Relaxed crystal structures

LaAl2 (P6/mmm), relaxed in r2SCAN:
{"group": "P6/mmm", "cell": {"a": 4.465, "c": 4.471}, "sites": [["La", "1a", 0, 0, 0], ["Al", "2d", "1/3", "2/3", 0.5]]}

CaAl2 (P6/mmm), relaxed in r2SCAN:
{"group": "P6/mmm", "cell": {"a": 4.597, "c": 3.735}, "sites": [["Ca", "1a", 0, 0, 0], ["Al", "2d", "1/3", "2/3", 0.5]]}

Ca2ThAl6 (P6/mmm), relaxed in r2SCAN:
{"group": "P6/mmm", "cell": {"a": 7.952, "c": 3.749}, "sites": [["Th", "1a", 0, 0, 0], ["Ca", "2c", "1/3", "2/3", 0], ["Al", "6k", 0.3329, 0, 0.5]]}

CaThAl4 (P6/mmm), relaxed in r2SCAN:
{"group": "P6/mmm", "cell": {"a": 4.409, "c": 8.651}, "sites": [["Th", "1a", 0, 0, 0], ["Ca", "1b", 0, 0, 0.5], ["Al", "4h", "1/3", "2/3", 0.2383]]}

Th2ZnAl3 (P6/mmm), relaxed in r2SCAN:
{"group": "P6/mmm", "cell": {"a": 8.709, "c": 4.231}, "sites": [["Th", "1a", 0, 0, 0], ["Th", "3f", 0.5, 0, 0], ["Zn", "2d", "1/3", "2/3", 0.5], ["Al", "6m", 0.1692, 0.3384, 0.5]]}

Th2AgAl3 (P6/mmm), relaxed in r2SCAN:
{"group": "P6/mmm", "cell": {"a": 9.135, "c": 3.87}, "sites": [["Th", "1a", 0, 0, 0], ["Th", "3f", 0.5, 0, 0], ["Ag", "2d", "1/3", "2/3", 0.5], ["Al", "6m", 0.1665, 0.333, 0.5]]}

La2AgAl3 (P6/mmm), relaxed in r2SCAN:
{"group": "P6/mmm", "cell": {"a": 9.363, "c": 3.909}, "sites": [["La", "1a", 0, 0, 0], ["La", "3f", 0.5, 0, 0], ["Ag", "2d", "1/3", "2/3", 0.5], ["Al", "6m", 0.1662, 0.3324, 0.5]]}

Th2AuAl3 (P6/mmm), relaxed in r2SCAN:
{"group": "P6/mmm", "cell": {"a": 8.869, "c": 4.135}, "sites": [["Th", "1a", 0, 0, 0], ["Th", "3f", 0.5, 0, 0], ["Au", "2d", "1/3", "2/3", 0.5], ["Al", "6m", 0.167, 0.334, 0.5]]}

Th2CdAl3 (P6/mmm), relaxed in r2SCAN:
{"group": "P6/mmm", "cell": {"a": 9.029, "c": 4.104}, "sites": [["Th", "1a", 0, 0, 0], ["Th", "3f", 0.5, 0, 0], ["Cd", "2d", "1/3", "2/3", 0.5], ["Al", "6m", 0.1644, 0.3288, 0.5]]}
